Relaxed structures: Fm-3m LuS(100) on Imma Zn2SnO4(001) [spinel (100)]

5 cells of LuS(100) on 2 of Zn2SnO4(001), with [031] along [110]; the film is strained by +4.5% and +0.2% in the plane and −0.3% along its normal. The learned potential PET-MAD placed the film on the substrate, for up to three pairs of terminations. DFT then relaxed up to 6 Å on each side of the interface, with the rest of the substrate held and the rest of the film rigid, and the same atoms of each slab alone.

The interface (25 Lu, 96 O, 25 S, 24 Sn and 48 Zn atoms), relaxed in r2SCAN+rVV10:
218
Lattice="5.9844 6.236 0 -5.9844 6.236 0 0 0 51.2" pbc="T T F"
Zn -3.006 4.676 6.58
Zn 2.978 4.676 6.58
O -0.004 0.123 6.829
O -0.002 2.992 6.83
O -0.004 6.359 6.829
O -0.002 9.228 6.83
Zn -1.316 1.558 6.966
Zn 1.309 1.557 6.972
O -2.995 6.438 7.019
O 2.989 6.438 7.019
Zn -1.316 7.794 6.966
Zn 1.309 7.793 6.972
O -2.995 9.149 7.017
O 2.989 9.149 7.017
Zn -0.003 4.676 7.695
Zn -0.003 10.912 7.695
O -4.354 4.675 9.055
O -1.631 4.677 9.058
O 1.63 4.675 9.055
O 4.353 4.677 9.058
Sn -2.993 6.254 9.129
Sn 2.992 6.254 9.129
O -4.377 7.794 9.131
O -1.608 7.794 9.132
O 1.607 7.794 9.131
O 4.376 7.794 9.132
Sn -2.992 9.334 9.128
Sn 2.992 9.334 9.128
Zn 0.001 1.558 10.329
Zn 0.001 7.794 10.329
O -2.993 3.232 11.161
O 2.992 3.232 11.161
O -2.993 6.123 11.162
O 2.992 6.123 11.162
Zn -4.488 4.677 11.256
Zn -1.496 4.677 11.256
Zn 1.496 4.677 11.256
Zn 4.488 4.677 11.256
O 0 3.224 11.383
O 0 6.13 11.383
O 0 9.46 11.383
O 0 12.366 11.383
Zn -2.992 7.795 12.199
Zn 2.992 7.795 12.199
Sn 0 0 13.421
O -1.399 1.559 13.426
O 1.399 1.559 13.426
Sn 0 3.118 13.421
O -1.399 4.677 13.415
O 1.399 4.677 13.415
Sn 0 6.236 13.421
O -1.399 7.795 13.426
O 1.399 7.795 13.426
Sn 0 9.354 13.421
O -1.399 10.913 13.415
O 1.399 10.913 13.415
Zn -2.992 4.677 14.643
Zn 2.992 4.677 14.643
O 0 0.106 15.459
O 0 3.013 15.459
O 0 6.341 15.459
O 0 9.248 15.459
Zn -1.496 1.559 15.586
Zn 1.496 1.559 15.586
Zn -1.496 7.795 15.586
Zn 1.496 7.795 15.586
O -2.992 6.341 15.712
O 2.992 6.341 15.712
O -2.992 9.248 15.712
O 2.992 9.248 15.712
Zn 0 4.677 16.529
Zn 0 10.913 16.529
O -4.391 7.795 17.745
O -1.593 7.795 17.745
O 1.593 7.795 17.745
O 4.391 7.795 17.745
Sn -2.992 3.118 17.75
Sn 2.992 3.118 17.75
O -4.391 4.677 17.756
O -1.593 4.677 17.756
O 1.593 4.677 17.756
O 4.391 4.677 17.756
Sn -2.992 6.236 17.75
Sn 2.992 6.236 17.75
Zn 0 1.559 18.972
Zn 0 7.795 18.972
O -2.992 3.224 19.788
O 2.992 3.224 19.788
O -2.992 6.13 19.788
O 2.992 6.13 19.788
Zn -4.488 4.677 19.915
Zn -1.496 4.677 19.915
Zn 1.496 4.677 19.915
Zn 4.488 4.677 19.915
O 0 3.224 20.042
O 0 6.13 20.042
O 0 9.46 20.042
O 0 12.366 20.042
Zn -2.992 7.795 20.858
Zn 2.992 7.795 20.858
Sn 0 0 22.08
O -1.399 1.559 22.086
O 1.399 1.559 22.086
Sn 0 3.118 22.08
O -1.399 4.677 22.075
O 1.399 4.677 22.075
Sn 0 6.236 22.08
O -1.399 7.795 22.086
O 1.399 7.795 22.086
Sn 0 9.354 22.08
O -1.399 10.913 22.075
O 1.399 10.913 22.075
Zn -2.992 4.677 23.302
Zn 2.992 4.677 23.302
O 0 0.106 24.118
O 0 3.013 24.118
O 0 6.341 24.118
O 0 9.248 24.118
Zn -1.496 1.559 24.245
Zn 1.496 1.559 24.245
Zn -1.496 7.795 24.245
Zn 1.496 7.795 24.245
O -2.992 6.341 24.372
O 2.992 6.341 24.372
O -2.992 9.248 24.372
O 2.992 9.248 24.372
Zn 0 4.677 25.188
Zn 0 10.913 25.188
O 4.391 4.684 26.338
Sn -2.978 3.134 26.402
Sn 2.977 3.116 26.421
O -1.591 4.707 26.437
O 1.568 4.67 26.427
Sn 2.953 6.227 26.363
Sn -3.007 6.254 26.439
O -1.602 7.787 26.434
O 1.597 7.825 26.431
O -4.4 4.683 26.474
O -4.405 7.789 26.455
O 4.386 7.8 26.451
Zn 0.002 7.829 27.615
Zn 0.013 1.56 27.674
Zn -1.399 10.961 28.348
O 3.067 3.296 28.444
O 3.062 6.068 28.365
O -2.93 3.281 28.474
Zn -1.394 4.734 28.491
Zn 1.593 4.627 28.648
O -3.002 6.057 28.572
Zn 1.458 10.872 28.571
O 0.079 6.134 28.702
O -0.011 3.256 28.819
O -0.005 9.504 28.798
O -0.015 12.361 28.806
Zn 3.338 7.737 29.221
Zn -3.07 7.281 30.088
Sn -1.081 9.097 30.549
O 2.024 7.511 30.61
Sn 0.321 6.519 30.704
Sn -0.021 3.122 30.836
O -1.383 1.559 30.87
O 1.35 4.697 30.919
Sn -0.159 12.293 30.919
O 4.172 4.745 31.034
O 1.523 1.971 31.203
O -1.63 4.111 31.486
O 0.612 9.573 31.788
O -2.762 6.489 31.901
Lu 2.719 8.926 31.893
Lu 2.721 4.81 32.611
Lu -1.301 5.591 32.983
Lu -4.307 7.181 33.064
S 0.478 3.504 33.75
S 1.48 7.147 33.747
S -2.216 8.709 33.829
Lu 0.147 9.72 33.802
S 5.03 5.912 33.864
S -3.482 4.592 33.991
Lu 0.258 3.478 36.376
S -0.952 5.971 36.38
S -4.537 7.215 36.411
Lu 1.473 7.181 36.411
S -2.133 2.227 36.469
Lu -3.328 4.698 36.538
S 2.647 4.724 36.485
Lu 5.026 5.996 36.458
Lu -2.164 8.474 36.474
S 0.244 9.682 36.496
S 0.255 3.474 39.142
S -3.336 4.721 39.142
Lu 2.648 4.721 39.142
Lu -0.942 5.969 39.142
S 5.042 5.969 39.142
Lu -4.533 7.216 39.142
S 1.452 7.216 39.142
S -2.139 8.463 39.142
Lu 3.845 8.463 39.142
Lu 0.255 9.71 39.142
S -2.139 2.23 41.771
Lu 0.254 3.478 41.828
Lu -3.336 4.725 41.828
S 2.648 4.725 41.771
S -0.942 5.972 41.771
Lu 5.042 5.972 41.828
S -4.533 7.219 41.771
Lu 1.451 7.22 41.828
Lu -2.139 8.467 41.828
S 0.255 9.713 41.771
Lu -2.135 2.227 44.324
Lu 2.653 4.721 44.324
Lu -0.938 5.968 44.324
Lu -4.529 7.215 44.324
Lu 0.259 9.71 44.324
S 0.26 3.475 44.613
S -3.331 4.722 44.613
S 5.047 5.97 44.613
S 1.456 7.217 44.613
S -2.134 8.464 44.613

The strained slab of Fm-3m LuS(100) alone (25 Lu and 25 S atoms), relaxed in r2SCAN+rVV10:
50
Lattice="5.9844 6.236 0 -5.9844 6.236 0 0 0 24" pbc="T T F"
S 0.256 3.523 6.514
S -3.335 4.771 6.514
S 5.043 6.018 6.514
S 1.453 7.265 6.514
S -2.138 8.512 6.514
Lu -2.138 2.276 6.862
Lu 2.65 4.771 6.862
Lu -0.941 6.018 6.862
Lu -4.531 7.265 6.862
Lu 0.256 9.759 6.862
Lu 0.256 3.524 9.268
Lu -3.335 4.772 9.268
Lu 5.043 6.019 9.268
Lu 1.452 7.266 9.268
Lu -2.138 8.513 9.268
S -2.138 2.277 9.397
S 2.649 4.771 9.397
S -0.941 6.019 9.397
S -4.532 7.266 9.397
S 0.256 9.76 9.397
Lu -2.138 2.277 12.002
S 0.256 3.524 12.002
S -3.335 4.771 12.002
Lu 2.65 4.771 12.002
Lu -0.941 6.018 12.002
S 5.043 6.018 12.002
Lu -4.532 7.265 12.002
S 1.453 7.265 12.002
S -2.138 8.512 12.002
Lu 0.256 9.76 12.002
S -2.138 2.28 14.63
S 2.649 4.774 14.63
S -0.941 6.021 14.63
S -4.532 7.269 14.63
S 0.256 9.763 14.63
Lu 0.255 3.527 14.687
Lu -3.335 4.775 14.687
Lu 5.043 6.022 14.687
Lu 1.452 7.269 14.687
Lu -2.138 8.516 14.687
Lu -2.134 2.276 17.184
Lu 2.654 4.771 17.184
Lu -0.937 6.018 17.184
Lu -4.528 7.265 17.184
Lu 0.26 9.759 17.184
S 0.261 3.525 17.473
S -3.33 4.772 17.473
S 5.048 6.019 17.473
S 1.457 7.266 17.473
S -2.133 8.513 17.473

The interface (25 Lu, 96 O, 25 S, 24 Sn and 48 Zn atoms), relaxed in r2SCAN+rVV10:
218
Lattice="5.9844 6.236 0 -5.9844 6.236 0 0 0 51.2" pbc="T T F"
O -1.34 4.676 6.605
O 1.336 4.676 6.608
O -1.34 10.912 6.605
O 1.336 10.912 6.608
O -1.321 1.557 6.67
O 1.316 1.557 6.671
O -1.321 7.793 6.67
O 1.316 7.793 6.671
Sn -0.002 3.121 6.817
Sn -0.002 6.23 6.817
Sn -0.002 9.357 6.817
Sn -0.001 12.466 6.817
Zn -2.993 4.674 7.785
Zn 2.992 4.674 7.785
O -0.005 0.104 8.824
O -0.004 3.012 8.824
O -0.005 6.34 8.824
Zn -4.465 7.793 8.817
Zn -1.53 7.794 8.812
Zn 1.52 7.793 8.817
Zn 4.455 7.794 8.812
O -0.004 9.248 8.824
O -2.996 6.318 8.938
O 2.989 6.318 8.938
O -2.996 9.268 8.94
O 2.988 9.268 8.94
Zn 0 4.676 9.85
Zn -0.001 10.912 9.85
Sn -2.992 3.117 10.989
O -4.382 4.675 11.03
O -1.604 4.677 11.03
O 1.602 4.675 11.03
O 4.38 4.677 11.03
Sn -2.993 6.235 10.989
Sn 2.992 6.235 10.989
O -4.384 7.794 10.984
O -1.602 7.793 10.986
O 1.601 7.794 10.984
O 4.383 7.793 10.986
Sn -2.992 9.353 10.989
Zn 0 1.559 12.213
Zn 0 7.795 12.213
O -2.992 3.224 13.029
O 2.992 3.224 13.029
O -2.992 6.13 13.029
O 2.992 6.13 13.029
Zn -4.488 4.677 13.156
Zn -1.496 4.677 13.156
Zn 1.496 4.677 13.156
Zn 4.488 4.677 13.156
O 0 3.224 13.283
O 0 6.13 13.283
O 0 9.46 13.283
O 0 12.366 13.283
Zn -2.992 7.795 14.099
Zn 2.992 7.795 14.099
Sn 0 0 15.321
O -1.399 1.559 15.327
O 1.399 1.559 15.327
Sn 0 3.118 15.321
O -1.399 4.677 15.316
O 1.399 4.677 15.316
Sn 0 6.236 15.321
O -1.399 7.795 15.327
O 1.399 7.795 15.327
Sn 0 9.354 15.321
O -1.399 10.913 15.316
O 1.399 10.913 15.316
Zn -2.992 4.677 16.543
Zn 2.992 4.677 16.543
O 0 0.106 17.359
O 0 3.013 17.359
O 0 6.341 17.359
O 0 9.248 17.359
Zn -1.496 1.559 17.486
Zn 1.496 1.559 17.486
Zn -1.496 7.795 17.486
Zn 1.496 7.795 17.486
O -2.992 6.341 17.613
O 2.992 6.341 17.613
O -2.992 9.248 17.613
O 2.992 9.248 17.613
Zn 0 4.677 18.429
Zn 0 10.913 18.429
O -4.391 7.795 19.645
O -1.593 7.795 19.645
O 1.593 7.795 19.645
O 4.391 7.795 19.645
Sn -2.992 3.118 19.651
Sn 2.992 3.118 19.651
O -4.391 4.677 19.657
O -1.593 4.677 19.657
O 1.593 4.677 19.657
O 4.391 4.677 19.657
Sn -2.992 6.236 19.651
Sn 2.992 6.236 19.651
Zn 0 1.559 20.873
Zn 0 7.795 20.873
O -2.992 3.224 21.689
O 2.992 3.224 21.689
O -2.992 6.13 21.689
O 2.992 6.13 21.689
Zn -4.488 4.677 21.816
Zn -1.496 4.677 21.816
Zn 1.496 4.677 21.816
Zn 4.488 4.677 21.816
O 0 3.224 21.943
O 0 6.13 21.943
O 0 9.46 21.943
O 0 12.366 21.943
Zn -2.992 7.795 22.759
Zn 2.992 7.795 22.759
Sn 0 0 23.981
O -1.399 1.559 23.987
O 1.399 1.559 23.987
Sn 0 3.118 23.981
O -1.399 4.677 23.975
O 1.399 4.677 23.975
Sn 0 6.236 23.981
O -1.399 7.795 23.987
O 1.399 7.795 23.987
Sn 0 9.354 23.981
O -1.399 10.913 23.975
O 1.399 10.913 23.975
Zn -2.992 4.677 25.203
Zn 2.992 4.677 25.203
O 0.008 0.143 26.026
O 0.016 2.989 26.034
O 0 6.315 26.026
O -0.001 9.255 26.032
Zn -1.509 1.581 26.128
Zn -4.427 7.774 26.136
Zn -1.499 7.774 26.131
Zn 1.473 7.758 26.089
O 2.931 9.237 26.245
O -2.958 6.302 26.339
O 2.988 6.339 26.269
O -2.964 9.275 26.313
Zn 0.007 4.644 27.079
Zn 0.02 10.954 27.054
Sn 2.78 9.376 28.244
Sn 2.952 6.236 28.285
O 1.491 7.731 28.299
O -4.246 7.788 28.341
O -1.544 7.766 28.295
O 4.293 7.852 28.307
Sn -2.884 9.38 28.34
O -1.595 4.558 28.354
O 1.581 4.656 28.403
O -4.439 4.802 28.408
O 4.47 4.765 28.374
Sn -2.891 6.201 28.404
Zn 0.036 1.572 29.219
Zn 0.015 7.702 29.598
O 3.031 6.19 30.333
O 2.648 9.458 30.28
O 3.12 3.367 30.353
Zn -1.492 4.065 30.367
Zn 4.714 5.201 30.441
Zn 1.536 4.533 30.503
O 0.095 3.049 30.614
O -2.459 5.776 30.689
O -5.671 6.492 30.72
Zn -4.451 4.829 30.841
Zn 3.206 7.859 31.34
Zn -1.393 8.712 31.261
O -0.233 10.317 31.63
O 0.644 5.546 31.866
Lu 0.153 1.7 32.208
Lu -1.272 6.169 32.398
Lu 1.799 5.287 33.611
S -2.885 9.071 33.594
S -3.883 5.145 33.699
Lu -0.36 10.252 33.69
S 4.352 6.378 33.846
S 0.692 7.763 33.839
S -0.478 3.832 33.875
Lu 3.154 8.882 33.958
Lu -2.844 8.931 36.327
S 0.767 1.438 36.441
Lu -4.002 5.164 36.397
S 1.936 5.184 36.397
S -1.638 6.451 36.437
Lu 0.784 7.71 36.449
S -0.445 10.192 36.438
Lu -0.487 3.922 36.462
Lu 4.324 6.47 36.459
S 3.143 8.93 36.522
Lu 0.758 1.452 39.125
S -0.439 3.947 39.125
S -4.03 5.194 39.125
Lu 1.955 5.194 39.125
Lu -1.636 6.441 39.125
S 4.348 6.441 39.125
S 0.758 7.688 39.125
S -2.833 8.935 39.125
Lu 3.151 8.935 39.125
Lu -0.439 10.183 39.125
S 0.758 1.455 41.754
Lu -0.439 3.95 41.81
Lu -4.03 5.197 41.81
S 1.955 5.197 41.754
S -1.636 6.444 41.754
Lu 4.348 6.445 41.81
Lu 0.757 7.692 41.81
Lu -2.833 8.939 41.81
S 3.151 8.939 41.754
S -0.439 10.186 41.754
Lu 0.762 1.452 44.307
Lu 1.959 5.194 44.307
Lu -1.632 6.441 44.307
Lu 3.156 8.935 44.307
Lu -0.435 10.182 44.307
S -0.434 3.948 44.596
S -4.025 5.195 44.596
S 4.353 6.442 44.596
S 0.763 7.689 44.596
S -2.828 8.936 44.596
